Relaxed crystal structures

SnAsTe3 (R3m), relaxed in rev-vdW-DF2:
{"group": "R3m", "cell": {"a": 4.186, "c": 29.358}, "sites": [["Sn", "3a", 0, 0, 0], ["As", "3a", 0, 0, 0.202], ["Te", "3a", 0, 0, 0.3928], ["Te", "3a", 0, 0, 0.597], ["Te", "3a", 0, 0, 0.8152]]}

Bi2InTe4 (R-3m), relaxed in rev-vdW-DF2:
{"group": "R-3m", "cell": {"a": 4.42, "c": 41.435}, "sites": [["Bi", "6c", 0, 0, 0.4266], ["In", "3a", 0, 0, 0], ["Te", "6c", 0, 0, 0.1354], ["Te", "6c", 0, 0, 0.2898]]}

TaTe2 (C2/m), relaxed in rev-vdW-DF2:
{"group": "C2/m", "cell": {"a": 14.811, "b": 3.645, "c": 9.43, "beta": 111.21}, "sites": [["Ta", "2a", 0, 0, 0], ["Ta", "4i", 0.3622, 0, 0.7114], ["Te", "4i", 0.0036, 0, 0.3083], ["Te", "4i", 0.296, 0, 0.3803], ["Te", "4i", 0.3507, 0, 0.9882]]}

SnAsTe3 (R3m), relaxed in r2SCAN+D4:
{"group": "R3m", "cell": {"a": 4.134, "c": 30.475}, "sites": [["Sn", "3a", 0, 0, 0], ["As", "3a", 0, 0, 0.2067], ["Te", "3a", 0, 0, 0.3893], ["Te", "3a", 0, 0, 0.5995], ["Te", "3a", 0, 0, 0.8222]]}
